Relaxed structures from a DFT study of interstitial H in amorphous Ga-Zn oxide (Ga:Zn = 1:5)

They can include metastable forms and reference structures, such as a clean host or a free molecule. Learned potentials proposed many of the starting structures, and made any amorphous part.

A periodic cell (Ga12HO78Zn60, charge +1), relaxed in r2SCAN:
151
Lattice="12.244 0 0 0 12.244 0 0 0 12.244" pbc="T T T"
Zn 10.967 1.674 0.022
O 10.229 10.051 0.168
Ga 0.983 3.575 0.263
Ga 3.763 8.315 0.277
O 4.951 12.073 0.275
Zn 5.739 10.28 0.355
Zn 7.641 2.471 0.569
Ga 8.728 9.064 0.562
O 0.88 5.36 0.658
O 12.228 0.324 0.782
O 9.499 2.453 1.065
Zn 5.805 4.433 1.159
Zn 2.744 5.805 1.155
Zn 11.48 6.313 1.27
O 9.684 5.657 1.478
O 5.098 8.887 1.577
Zn 11.124 11.182 1.624
O 3.119 1.366 1.818
O 0.524 2.786 1.834
O 0.241 9.799 1.782
Ga 1.205 1.061 1.94
O 4.057 4.665 1.853
O 2.652 7.678 1.869
Zn 2.153 9.818 1.884
Zn 5.188 0.744 2.007
O 6.255 2.487 2.017
O 9.341 11.955 1.972
O 8.106 9.007 2.346
O 6.469 5.949 2.488
Ga 9.459 1.466 2.587
Zn 6.477 7.867 2.558
Zn 3.46 3.029 2.84
Zn 8.404 5.564 2.848
O 6.02 11.481 2.943
O 12.111 6.897 3.038
Zn 7.953 11.008 2.978
Zn 11.919 8.855 3.348
Zn 4.892 9.897 3.28
Zn 4.907 5.371 3.539
Zn 1.859 7.113 3.521
O 3.079 10.467 3.466
O 1.076 0.352 3.606
Zn 0.099 3.443 3.634
O 10.773 2.015 3.736
O 8.095 1.53 3.876
Ga 6.728 2.83 3.917
O 2.004 3.752 3.945
Zn 8.97 8.541 4.077
O 4.992 3.497 4.204
O 10.448 9.671 4.181
O 7.939 4.231 4.291
Zn 2.764 0.064 4.389
Zn 10.814 6.349 4.355
O 8.86 6.704 4.447
O 5.974 8.627 4.426
O 3.442 6.249 4.567
O 4.436 0.913 4.696
O 11.14 4.501 4.743
Zn 11.981 0.908 4.821
Zn 9.621 3.302 4.803
O 1.104 8.46 4.803
Zn 6.017 11.995 4.88
O 7.914 11.249 4.973
Zn 2.424 9.806 5.178
Ga 2.633 4.734 5.308
Zn 9.008 0.555 5.458
Zn 4.778 7.521 5.546
Zn 7.614 5.643 5.652
Zn 6.991 9.655 5.886
Ga 4.676 2.212 6.011
Zn 10.175 10.295 6.023
O 10.803 12.156 5.998
O 0.297 2.274 6.132
O 6.521 2.426 6.068
O 2.106 11.467 6.221
O 11.284 6.847 6.282
O 3.606 8.813 6.334
Ga 0.259 8.204 6.404
O 9.358 2.308 6.473
O 3.611 3.662 6.54
O 5.851 6.159 6.514
O 8.709 8.997 6.545
O 5.633 10.928 6.55
Zn 11.693 4.761 6.589
O 1.394 5.066 6.655
Zn 1.719 2.911 7.136
O 11.839 9.803 7.058
Zn 0.33 11.691 7.073
Zn 9.654 7.362 7.192
Zn 3.766 11.306 7.247
Ga 7.765 2.364 7.402
O 4.46 0.999 7.532
Zn 11.095 1.984 7.459
O 8.43 5.879 7.454
Zn 4.595 5.099 7.599
Zn 6.209 12.172 7.931
O 1.183 7.955 8.04
Ga 3.007 8.492 8.014
O 7.931 0.692 8.188
O 10.96 3.918 8.177
Zn 6.813 6.804 8.194
Zn 1.72 6.039 8.272
O 3.602 6.795 8.441
H 9.093 11.713 8.436
O 12.039 0.614 8.58
Zn 8.591 9.384 8.635
O 9.635 10.945 8.719
Zn 9.163 4.668 8.794
O 2.123 2.6 8.917
O 6.86 8.658 8.92
Zn 11.865 9.098 8.94
O 3.383 10.051 8.914
O 10.18 8.122 8.99
O 7.804 3.232 9.07
Zn 3.736 1.501 9.24
O 4.457 4.419 9.384
Zn 5.282 9.732 9.591
O 5.755 11.559 9.684
Zn 8.543 1.441 9.928
O 1.133 5.274 9.902
Zn 11.119 11.632 9.86
Zn 0.918 1.456 9.965
Zn 11.642 4.312 9.976
O 6.39 6.094 9.968
Zn 2.723 4.002 10.126
Zn 6.173 3.895 10.231
Zn 4.465 6.318 10.2
O 0.258 10.271 10.325
O 9.934 5.231 10.513
O 2.502 0.436 10.574
Zn 2.266 10.764 10.599
O 4.997 2.059 10.667
Zn 10.209 7.189 10.668
Zn 6.894 7.786 10.827
O 10.036 0.61 10.882
Ga 5.86 0.481 11.056
O 12.155 2.811 11.15
O 5.171 8.672 11.225
Zn 1.196 6.604 11.314
O 7.536 1.004 11.556
O 3.188 6.732 11.608
O 8.534 7.516 11.793
O 11.797 7.481 11.798
O 2.666 3.288 11.898
Zn 3.413 1.468 12.036
O 7.093 4.209 12.017
Zn 8.727 5.325 12.093
Zn 12.103 9.394 12.082
O 7.563 10.305 12.082
Zn 8.869 11.756 12.085
O 2.582 9.718 12.209

A periodic cell (Ga12HO78Zn60, charge +1), relaxed in HSE06:
151
Lattice="12.244 0 0 0 12.244 0 0 0 12.244" pbc="T T T"
Zn 10.963 1.682 0.02
O 10.221 10.051 0.182
Ga 0.978 3.577 0.259
Ga 3.764 8.314 0.274
Zn 5.731 10.277 0.35
O 4.958 12.077 0.282
Zn 7.637 2.474 0.563
Ga 8.719 9.072 0.562
O 0.882 5.358 0.655
O 12.227 0.344 0.795
O 9.49 2.445 1.069
Zn 2.755 5.803 1.134
Zn 5.818 4.427 1.179
Zn 11.479 6.308 1.273
O 9.681 5.649 1.479
O 5.093 8.887 1.576
Zn 11.13 11.193 1.612
O 3.113 1.374 1.812
O 0.528 2.799 1.832
O 4.059 4.663 1.849
O 0.244 9.804 1.775
Ga 1.203 1.078 1.947
O 2.66 7.669 1.865
Zn 2.156 9.818 1.874
Zn 5.186 0.744 2.009
O 6.263 2.489 2.024
O 9.341 11.96 1.98
O 8.099 9.005 2.342
O 6.469 5.95 2.496
Ga 9.455 1.467 2.589
Zn 6.465 7.869 2.56
Zn 3.456 3.036 2.839
Zn 8.403 5.563 2.855
O 12.112 6.894 3.039
Zn 7.944 11.015 2.973
O 6.014 11.486 2.956
Zn 11.937 8.852 3.335
Zn 4.891 9.9 3.274
Zn 4.9 5.361 3.534
Zn 1.864 7.115 3.517
O 3.077 10.462 3.467
O 1.081 0.374 3.607
Zn 0.098 3.456 3.627
O 10.767 2.017 3.732
O 8.097 1.535 3.878
Ga 6.733 2.834 3.92
O 2.004 3.757 3.95
Zn 8.966 8.532 4.054
O 5.001 3.496 4.203
O 10.461 9.624 4.188
O 7.941 4.227 4.302
Zn 2.761 0.054 4.394
Zn 10.826 6.344 4.368
O 8.871 6.7 4.445
O 5.973 8.628 4.428
O 3.445 6.242 4.572
O 4.43 0.918 4.702
O 11.139 4.495 4.748
Zn 11.981 0.924 4.818
Zn 9.621 3.293 4.809
O 1.109 8.454 4.805
Zn 6.024 12.007 4.885
O 7.926 11.246 4.966
Zn 2.424 9.801 5.177
Ga 2.642 4.73 5.309
Zn 9.021 0.551 5.451
Zn 4.778 7.523 5.551
Zn 7.622 5.651 5.657
Zn 6.995 9.668 5.882
Ga 4.679 2.202 6.016
Zn 10.18 10.281 6.005
O 10.813 12.141 5.979
O 0.306 2.267 6.145
O 6.52 2.408 6.075
O 2.105 11.458 6.221
O 11.296 6.844 6.287
O 3.612 8.819 6.335
Ga 0.258 8.207 6.397
O 9.357 2.296 6.479
O 3.623 3.658 6.531
O 5.854 6.162 6.521
O 5.643 10.941 6.548
Zn 11.709 4.752 6.586
O 8.707 8.997 6.551
O 1.41 5.053 6.66
Zn 1.733 2.917 7.138
O 11.837 9.796 7.057
Zn 0.322 11.686 7.072
Zn 9.665 7.364 7.188
Zn 3.769 11.299 7.239
Ga 7.767 2.352 7.402
O 4.451 0.995 7.534
Zn 11.104 1.985 7.46
O 8.438 5.887 7.455
Zn 4.595 5.096 7.599
Zn 6.197 12.177 7.946
O 1.188 7.962 8.025
Ga 3.007 8.494 8.006
O 7.925 0.689 8.193
O 10.963 3.917 8.174
Zn 6.821 6.81 8.194
Zn 1.718 6.05 8.267
O 3.597 6.8 8.431
H 9.073 11.714 8.443
O 12.037 0.609 8.586
Zn 8.604 9.376 8.628
O 9.616 10.954 8.734
Zn 9.166 4.662 8.786
O 2.127 2.596 8.918
O 6.865 8.66 8.924
Zn 11.866 9.094 8.933
O 3.387 10.041 8.911
O 10.184 8.117 8.991
O 7.803 3.231 9.056
Zn 3.729 1.489 9.246
O 4.455 4.43 9.389
Zn 5.287 9.732 9.595
O 5.74 11.563 9.695
Zn 8.531 1.432 9.929
O 1.132 5.279 9.893
Zn 11.104 11.635 9.858
Zn 0.92 1.46 9.961
Zn 11.641 4.316 9.972
O 6.385 6.097 9.962
Zn 2.72 3.998 10.125
Zn 6.178 3.912 10.225
Zn 4.46 6.33 10.186
O 0.246 10.265 10.325
O 9.931 5.233 10.506
O 2.492 0.432 10.579
Zn 2.255 10.76 10.6
O 4.984 2.053 10.67
Zn 10.2 7.188 10.672
Zn 6.895 7.784 10.819
O 10.028 0.612 10.891
Ga 5.85 0.485 11.062
O 12.152 2.819 11.151
O 5.175 8.671 11.23
Zn 1.192 6.593 11.314
O 7.523 1.011 11.552
O 3.19 6.74 11.603
O 8.532 7.53 11.796
O 11.794 7.476 11.795
O 2.654 3.292 11.896
Zn 3.405 1.474 12.032
O 7.091 4.212 12.017
Zn 8.736 5.317 12.092
Zn 12.079 9.386 12.081
O 7.56 10.316 12.097
Zn 8.859 11.766 12.095
O 2.604 9.725 12.21

A periodic cell (Ga12HO78Zn60, charge +1), relaxed in r2SCAN:
151
Lattice="12.244 0 0 0 12.244 0 0 0 12.244" pbc="T T T"
O 2.721 9.759 0.019
Ga 0.99 3.543 0.238
O 5 12.076 0.215
Ga 3.808 8.287 0.328
O 10.261 9.938 0.299
Zn 7.673 2.374 0.398
Zn 5.752 10.277 0.389
O 0.898 5.325 0.665
Ga 8.743 8.992 0.687
O 0 0.308 0.787
O 9.51 2.437 0.993
Zn 5.837 4.347 1.159
Zn 2.762 5.779 1.155
Zn 11.493 6.257 1.288
O 9.71 5.58 1.501
O 5.162 8.846 1.614
Zn 11.157 11.165 1.651
O 3.134 1.349 1.785
O 0.568 2.779 1.824
O 4.07 4.622 1.834
O 0.331 9.807 1.769
Ga 1.227 1.044 1.929
O 2.685 7.643 1.888
Zn 2.229 9.886 1.887
Zn 5.203 0.757 1.955
O 6.321 2.459 1.976
O 9.36 11.973 2
Ga 9.491 1.513 2.549
O 6.484 5.934 2.475
O 8.164 9.006 2.484
Zn 6.55 7.855 2.64
Zn 3.467 2.996 2.847
Zn 8.414 5.605 2.87
O 5.996 11.482 2.886
Zn 7.926 11.027 2.962
O 12.123 6.884 3.054
Zn 12.017 8.828 3.293
Zn 4.931 9.87 3.296
Zn 4.911 5.369 3.504
Zn 1.889 7.122 3.546
O 3.123 10.46 3.49
O 1.046 0.289 3.573
Zn 0.096 3.49 3.577
O 10.82 2.081 3.693
O 8.169 1.589 3.849
Ga 6.761 2.84 3.917
O 10.525 9.844 3.941
O 1.999 3.658 4
O 5.008 3.504 4.17
O 7.962 4.267 4.334
Zn 2.716 0.049 4.409
Zn 10.801 6.358 4.365
O 8.895 6.799 4.423
Zn 8.987 8.728 4.369
O 5.979 8.607 4.474
O 4.37 0.931 4.647
O 3.433 6.221 4.567
H 10.681 10.578 4.587
Zn 11.902 0.858 4.743
Zn 9.641 3.305 4.816
O 11.183 4.51 4.798
O 1.081 8.498 4.814
Zn 5.937 12.015 4.841
O 7.793 11.277 4.937
Zn 2.486 9.772 5.181
Ga 2.641 4.709 5.309
Zn 8.921 0.54 5.439
Zn 4.804 7.477 5.578
Zn 7.68 5.712 5.67
O 10.676 11.93 5.726
O 6.528 2.28 5.932
Zn 6.952 9.704 5.932
Ga 4.67 2.206 5.962
O 2.13 11.424 6.215
O 0.377 1.794 6.301
O 11.262 6.956 6.294
O 3.599 8.742 6.341
Ga 0.224 8.336 6.422
O 8.774 9.095 6.395
O 9.382 2.279 6.464
O 3.629 3.652 6.534
O 5.88 6.141 6.547
O 5.55 10.921 6.518
Zn 11.63 4.949 6.649
O 1.364 4.959 6.664
Zn 9.983 10.607 6.972
Zn 0.416 11.894 7.039
Zn 1.694 2.887 7.084
O 11.863 9.908 7.189
Ga 7.73 2.42 7.345
Zn 9.644 7.535 7.255
Zn 3.74 11.296 7.286
O 8.497 6.016 7.443
O 4.423 1.01 7.506
Zn 11.072 2.038 7.522
Zn 4.646 5.06 7.615
Zn 6.149 12.192 7.864
O 7.851 0.728 8.027
O 1.18 7.939 8.017
Ga 3.012 8.469 8.028
O 10.939 3.953 8.154
Zn 1.721 6.014 8.241
Zn 6.845 6.766 8.248
O 3.58 6.766 8.446
O 11.937 0.572 8.639
O 7.505 3.583 8.711
Zn 9.094 4.687 8.773
O 2.068 2.582 8.888
O 3.416 10.021 8.932
O 9.595 10.946 8.883
O 6.909 8.623 8.99
Zn 11.946 9.018 9.014
O 10.199 8.137 9.084
Zn 8.586 9.41 9.119
Zn 3.719 1.55 9.212
O 4.403 4.397 9.386
Zn 5.309 9.699 9.623
O 5.89 11.496 9.635
Zn 8.718 0.418 9.669
O 1.093 5.278 9.88
Zn 11.254 11.475 9.941
Zn 0.9 1.425 9.954
Zn 11.606 4.304 9.976
O 6.339 6.088 10.001
Zn 2.662 3.991 10.091
Zn 6.164 3.865 10.168
Zn 4.422 6.278 10.207
O 0.373 10.151 10.409
O 2.504 0.419 10.541
O 9.893 5.193 10.502
O 5.014 2.024 10.625
Zn 2.337 10.743 10.644
Zn 10.188 7.133 10.736
Zn 6.867 7.704 10.938
O 10.14 0.358 10.999
Ga 5.912 0.461 10.983
O 12.14 2.797 11.131
Zn 1.204 6.574 11.32
O 5.196 8.666 11.266
O 7.634 0.896 11.389
O 3.179 6.739 11.619
O 11.796 7.42 11.827
O 2.662 3.254 11.852
O 8.53 7.468 11.872
Zn 3.439 1.445 11.998
O 7.095 4.145 11.971
Zn 8.746 5.209 12.13
Zn 12.114 9.32 12.144
Zn 10.971 1.624 12.22
O 7.6 10.235 12.155
Zn 8.88 11.704 12.23

A periodic cell (Ga12HO78Zn60, charge +1), relaxed in HSE06:
151
Lattice="12.244 0 0 0 12.244 0 0 0 12.244" pbc="T T T"
O 2.733 9.761 0.018
Zn 8.872 11.714 0.001
Ga 0.985 3.545 0.237
O 5.004 12.083 0.222
Ga 3.807 8.289 0.324
O 10.255 9.937 0.309
Zn 7.67 2.376 0.395
Zn 5.744 10.275 0.382
O 0.901 5.322 0.663
Ga 8.736 9.002 0.69
O 0.007 0.327 0.79
O 9.505 2.425 0.993
Zn 2.772 5.779 1.139
Zn 5.852 4.344 1.176
Zn 11.494 6.259 1.289
O 9.709 5.574 1.501
O 5.153 8.848 1.612
Zn 11.165 11.178 1.627
O 3.129 1.354 1.784
O 0.573 2.79 1.825
O 4.072 4.62 1.828
O 0.33 9.811 1.766
Ga 1.227 1.06 1.933
O 2.688 7.638 1.885
Zn 2.228 9.879 1.879
Zn 5.204 0.756 1.959
O 6.328 2.46 1.984
O 9.364 11.975 2.01
Ga 9.49 1.513 2.55
O 6.484 5.941 2.482
O 8.164 9.004 2.485
Zn 6.539 7.864 2.643
Zn 3.464 3.003 2.845
Zn 8.413 5.611 2.874
O 5.993 11.486 2.9
Zn 7.923 11.024 2.963
O 12.118 6.892 3.054
Zn 12.02 8.837 3.29
Zn 4.926 9.875 3.289
Zn 4.905 5.36 3.497
Zn 1.888 7.125 3.542
O 3.116 10.452 3.491
O 1.049 0.307 3.571
Zn 0.096 3.492 3.577
O 10.817 2.08 3.689
O 8.174 1.597 3.849
Ga 6.765 2.845 3.921
O 1.999 3.662 4.005
O 10.533 9.822 3.977
O 5.016 3.502 4.167
O 7.962 4.267 4.339
Zn 2.714 0.039 4.408
Zn 10.81 6.352 4.372
O 8.904 6.796 4.424
Zn 8.984 8.723 4.374
O 5.972 8.609 4.477
O 3.431 6.214 4.57
H 10.683 10.569 4.602
O 4.365 0.933 4.652
Zn 11.901 0.863 4.74
Zn 9.639 3.298 4.816
O 11.18 4.505 4.801
O 1.081 8.494 4.816
Zn 5.946 12.026 4.847
O 7.802 11.275 4.935
Zn 2.478 9.77 5.181
Ga 2.649 4.703 5.309
Zn 8.933 0.539 5.429
Zn 4.798 7.479 5.581
Zn 7.682 5.718 5.673
O 10.687 11.923 5.728
O 6.526 2.273 5.932
Zn 6.949 9.713 5.926
Ga 4.672 2.197 5.964
O 2.127 11.42 6.214
O 0.382 1.788 6.305
O 11.271 6.952 6.297
O 3.6 8.751 6.342
Ga 0.223 8.334 6.418
O 8.765 9.089 6.402
O 9.378 2.272 6.466
O 3.637 3.647 6.525
O 5.558 10.933 6.52
Zn 11.643 4.943 6.644
O 5.879 6.148 6.552
O 1.376 4.95 6.665
Zn 9.985 10.594 6.968
Zn 0.408 11.894 7.035
Zn 1.701 2.885 7.085
O 11.862 9.897 7.188
Ga 7.729 2.413 7.342
Zn 9.652 7.53 7.252
Zn 3.743 11.29 7.275
O 8.499 6.02 7.444
O 4.418 1.007 7.506
Zn 11.075 2.034 7.517
Zn 4.646 5.055 7.614
Zn 6.142 12.198 7.878
O 7.842 0.736 8.035
O 1.185 7.942 8.006
Ga 3.011 8.47 8.021
O 10.943 3.948 8.15
Zn 1.725 6.02 8.237
Zn 6.849 6.773 8.248
O 3.578 6.772 8.435
O 11.943 0.572 8.645
O 7.508 3.583 8.697
Zn 9.099 4.683 8.763
O 2.075 2.579 8.886
O 3.419 10.012 8.927
O 9.586 10.948 8.875
O 6.916 8.625 8.996
Zn 11.952 9.013 9.007
O 10.203 8.134 9.084
Zn 8.601 9.398 9.123
Zn 3.716 1.536 9.215
O 4.402 4.408 9.391
Zn 5.313 9.7 9.624
O 5.88 11.501 9.646
Zn 8.703 0.409 9.677
O 1.096 5.279 9.872
Zn 11.239 11.477 9.93
Zn 0.907 1.43 9.952
Zn 11.607 4.304 9.969
O 6.336 6.092 9.996
Zn 2.663 3.983 10.093
Zn 6.17 3.88 10.159
Zn 4.419 6.288 10.194
O 0.358 10.148 10.408
O 2.5 0.414 10.543
O 9.895 5.195 10.495
O 5.007 2.02 10.625
Zn 2.324 10.739 10.642
Zn 10.182 7.133 10.74
Zn 6.865 7.702 10.934
O 10.131 0.351 11.004
Ga 5.905 0.465 10.989
O 12.139 2.804 11.132
Zn 1.203 6.559 11.321
O 5.196 8.667 11.269
O 7.624 0.895 11.39
O 3.182 6.745 11.616
O 11.797 7.415 11.823
O 2.65 3.251 11.853
O 8.53 7.487 11.871
Zn 3.436 1.446 11.996
O 7.096 4.146 11.972
Zn 8.761 5.192 12.126
Zn 12.096 9.313 12.143
Zn 10.967 1.626 12.21
O 7.597 10.246 12.177

A periodic cell (Ga12HO78Zn60, charge +1), relaxed in r2SCAN:
151
Lattice="12.244 0 0 0 12.244 0 0 0 12.244" pbc="T T T"
O 7.579 10.307 0.061
Ga 0.975 3.573 0.234
O 10.241 10.025 0.163
Ga 3.778 8.294 0.307
O 4.942 12.053 0.276
Zn 5.713 10.264 0.381
Zn 7.628 2.453 0.568
O 0.887 5.354 0.642
O 0.047 0.345 0.697
Ga 8.771 9.033 0.663
O 9.499 2.405 1.024
Zn 2.751 5.786 1.134
Zn 5.829 4.448 1.167
Zn 11.491 6.288 1.288
O 9.702 5.609 1.487
Zn 11.183 11.229 1.513
O 5.152 8.829 1.609
O 3.14 1.391 1.788
O 0.528 2.788 1.809
O 0.235 9.802 1.784
Ga 1.238 1.075 1.899
O 4.075 4.673 1.853
O 2.66 7.662 1.864
Zn 2.163 9.825 1.887
Zn 5.181 0.735 2
O 6.254 2.482 2.014
O 9.419 11.931 2.021
O 6.501 5.95 2.496
O 8.274 8.979 2.506
Ga 9.477 1.466 2.575
Zn 6.574 7.874 2.627
Zn 3.497 3.03 2.844
Zn 8.433 5.572 2.874
Zn 7.938 10.998 2.926
O 6.02 11.465 2.93
O 12.129 6.858 3.05
Zn 11.983 8.847 3.318
Zn 4.9 9.865 3.278
O 1.082 0.31 3.535
Zn 4.933 5.38 3.539
Zn 1.884 7.08 3.523
O 3.102 10.469 3.45
Zn 0.1 3.489 3.577
O 10.783 2.062 3.712
O 8.087 1.493 3.838
Ga 6.739 2.82 3.914
O 2.009 3.7 3.951
O 5.014 3.508 4.2
O 7.96 4.205 4.304
Zn 2.759 0.061 4.383
Zn 10.822 6.365 4.396
O 5.973 8.607 4.445
Zn 9.014 8.595 4.351
O 8.863 6.685 4.477
O 3.453 6.217 4.585
O 4.445 0.914 4.671
Zn 11.954 0.856 4.717
Zn 9.652 3.321 4.823
O 11.193 4.493 4.785
O 1.202 8.437 4.784
O 10.808 9.117 4.776
O 7.943 11.17 4.93
Zn 6.031 11.983 4.856
Zn 2.48 9.785 5.177
Ga 2.647 4.693 5.304
Zn 8.987 0.539 5.386
Zn 4.78 7.495 5.569
Zn 7.626 5.635 5.666
Zn 6.949 9.647 5.9
O 10.745 12.127 5.872
Ga 4.686 2.176 6.017
O 6.536 2.366 6.053
O 0.411 1.89 6.234
Ga 0.026 8.403 6.2
O 2.167 11.465 6.183
Zn 10.129 10.363 6.328
O 11.285 6.831 6.356
O 3.699 8.859 6.357
O 9.366 2.29 6.464
O 3.633 3.629 6.535
O 5.858 6.14 6.533
O 8.662 8.953 6.549
O 5.662 10.962 6.542
Zn 11.67 4.861 6.643
O 1.392 4.936 6.664
Zn 0.413 11.873 7.02
Zn 1.719 2.885 7.115
O 11.918 9.96 7.157
Zn 3.789 11.266 7.24
Zn 9.651 7.338 7.25
Ga 7.777 2.343 7.396
O 4.466 0.982 7.546
Zn 11.094 1.982 7.452
O 8.421 5.864 7.487
Zn 4.57 5.09 7.591
O 1.137 7.969 7.891
Ga 2.945 8.488 7.967
Zn 6.197 12.175 7.962
O 7.93 0.681 8.203
O 10.957 3.9 8.165
Zn 1.635 6.086 8.192
Zn 6.799 6.784 8.221
O 3.553 6.784 8.41
H 9.015 11.721 8.38
O 9.602 10.94 8.546
O 11.988 0.609 8.618
Zn 8.567 9.361 8.688
Zn 9.152 4.641 8.809
O 2.099 2.591 8.916
Zn 11.971 9.045 8.914
O 3.366 10.024 8.917
O 10.192 8.163 9.013
O 6.854 8.632 8.968
O 7.797 3.211 9.069
Zn 3.714 1.511 9.233
O 4.446 4.405 9.376
Zn 5.243 9.695 9.597
O 5.813 11.5 9.708
Zn 11.09 11.559 9.793
Zn 8.53 1.42 9.94
O 1.111 5.306 9.856
Zn 0.905 1.435 9.963
Zn 11.64 4.324 9.961
O 6.358 6.087 9.996
Zn 2.684 4.026 10.082
Zn 6.158 3.891 10.234
Zn 4.423 6.309 10.167
O 0.259 10.243 10.337
O 9.93 5.242 10.507
O 2.502 0.43 10.572
Zn 2.261 10.756 10.612
O 4.998 2.036 10.658
Zn 10.196 7.204 10.683
O 10.015 0.527 10.865
Zn 6.88 7.755 10.883
Ga 5.848 0.454 11.057
O 12.136 2.818 11.129
Zn 1.195 6.601 11.3
O 5.185 8.688 11.265
O 7.526 0.979 11.564
O 3.183 6.737 11.596
O 8.533 7.521 11.844
O 11.789 7.457 11.812
O 2.658 3.311 11.863
Zn 3.415 1.497 12.01
O 7.102 4.196 12.012
Zn 8.745 5.296 12.105
Zn 12.103 9.361 12.067
Zn 8.859 11.739 12.109
Zn 10.961 1.648 12.204
O 2.604 9.713 12.227

A periodic cell (Ga12HO78Zn60, charge +1), relaxed in HSE06:
151
Lattice="12.244 0 0 0 12.244 0 0 0 12.244" pbc="T T T"
O 7.578 10.317 0.077
Ga 0.971 3.574 0.232
O 10.234 10.027 0.18
Ga 3.777 8.296 0.304
O 4.949 12.059 0.282
Zn 5.709 10.263 0.375
Zn 7.625 2.455 0.562
O 0.89 5.351 0.638
O 0.043 0.361 0.713
Ga 8.764 9.042 0.666
O 9.492 2.396 1.027
Zn 2.763 5.784 1.115
Zn 5.842 4.442 1.186
Zn 11.49 6.283 1.287
O 9.699 5.603 1.487
Zn 11.186 11.235 1.513
O 5.147 8.832 1.606
O 3.134 1.395 1.786
O 0.533 2.8 1.81
O 4.076 4.668 1.849
O 0.23 9.803 1.788
Ga 1.236 1.089 1.907
O 2.668 7.653 1.862
Zn 2.159 9.82 1.882
Zn 5.181 0.735 2.004
O 6.264 2.482 2.022
O 9.417 11.937 2.028
O 6.499 5.952 2.504
O 8.271 8.975 2.505
Ga 9.476 1.468 2.577
Zn 6.561 7.878 2.63
Zn 3.49 3.035 2.844
Zn 8.43 5.574 2.879
Zn 7.935 10.998 2.928
O 6.018 11.47 2.944
O 12.13 6.852 3.05
Zn 11.988 8.834 3.316
Zn 4.898 9.87 3.271
O 1.083 0.326 3.535
Zn 4.925 5.368 3.534
Zn 1.89 7.083 3.521
O 3.098 10.461 3.453
Zn 0.1 3.5 3.574
O 10.78 2.064 3.708
O 8.093 1.502 3.842
Ga 6.744 2.824 3.917
O 2.009 3.707 3.957
O 5.022 3.503 4.2
O 7.959 4.203 4.313
Zn 9.012 8.586 4.346
Zn 2.753 0.049 4.387
Zn 10.832 6.363 4.407
O 5.969 8.609 4.447
O 8.871 6.679 4.476
O 3.456 6.21 4.589
O 4.436 0.917 4.676
Zn 11.957 0.874 4.719
Zn 9.65 3.313 4.825
O 11.188 4.49 4.787
O 1.201 8.431 4.785
O 10.808 9.097 4.771
O 7.953 11.17 4.929
Zn 6.036 11.998 4.862
Zn 2.477 9.779 5.177
Ga 2.655 4.69 5.306
Zn 8.999 0.538 5.383
Zn 4.779 7.496 5.574
Zn 7.631 5.641 5.671
Zn 6.947 9.659 5.894
O 10.757 12.117 5.859
Ga 4.689 2.169 6.018
O 6.536 2.347 6.057
O 0.417 1.892 6.242
Ga 0.027 8.398 6.196
O 2.162 11.456 6.184
Zn 10.135 10.352 6.307
O 11.297 6.828 6.362
O 3.698 8.862 6.357
O 9.366 2.282 6.468
O 3.643 3.626 6.527
O 5.86 6.144 6.54
O 8.659 8.95 6.543
O 5.666 10.973 6.542
Zn 11.684 4.855 6.637
O 1.406 4.932 6.668
Zn 0.401 11.864 7.02
Zn 1.729 2.888 7.118
O 11.912 9.946 7.15
Zn 9.659 7.339 7.246
Zn 3.789 11.262 7.233
Ga 7.78 2.332 7.393
O 4.459 0.98 7.546
Zn 11.102 1.982 7.452
O 8.428 5.87 7.488
Zn 4.57 5.087 7.593
O 1.143 7.976 7.888
Ga 2.945 8.491 7.962
Zn 6.187 12.181 7.971
O 7.926 0.676 8.202
O 10.962 3.9 8.161
Zn 1.64 6.096 8.189
Zn 6.808 6.789 8.221
O 3.552 6.791 8.403
H 9.007 11.719 8.374
O 9.594 10.946 8.546
O 11.99 0.607 8.623
Zn 8.581 9.355 8.678
Zn 9.156 4.634 8.801
O 2.106 2.588 8.916
Zn 11.97 9.042 8.907
O 3.371 10.015 8.914
O 10.193 8.157 9.013
O 6.861 8.636 8.968
O 7.797 3.209 9.053
Zn 3.711 1.501 9.237
O 4.444 4.418 9.382
Zn 5.249 9.699 9.6
O 5.804 11.508 9.716
O 1.112 5.31 9.848
Zn 11.078 11.565 9.789
Zn 8.52 1.407 9.938
Zn 0.91 1.44 9.959
Zn 11.64 4.327 9.957
O 6.356 6.093 9.992
Zn 2.683 4.021 10.083
Zn 6.162 3.904 10.23
Zn 4.422 6.321 10.155
O 0.247 10.237 10.337
O 9.928 5.244 10.5
O 2.496 0.425 10.574
Zn 2.249 10.752 10.613
O 4.99 2.032 10.659
Zn 10.188 7.203 10.687
O 10.008 0.527 10.871
Zn 6.881 7.757 10.875
Ga 5.84 0.458 11.062
O 12.134 2.825 11.131
Zn 1.194 6.589 11.302
O 5.187 8.69 11.268
O 7.516 0.984 11.559
O 3.187 6.745 11.594
O 8.531 7.536 11.846
O 11.789 7.454 11.808
O 2.647 3.308 11.862
Zn 3.409 1.497 12.008
O 7.1 4.198 12.013
Zn 8.754 5.287 12.102
Zn 12.081 9.355 12.069
Zn 8.853 11.75 12.124
Zn 10.958 1.653 12.2
O 2.619 9.717 12.23
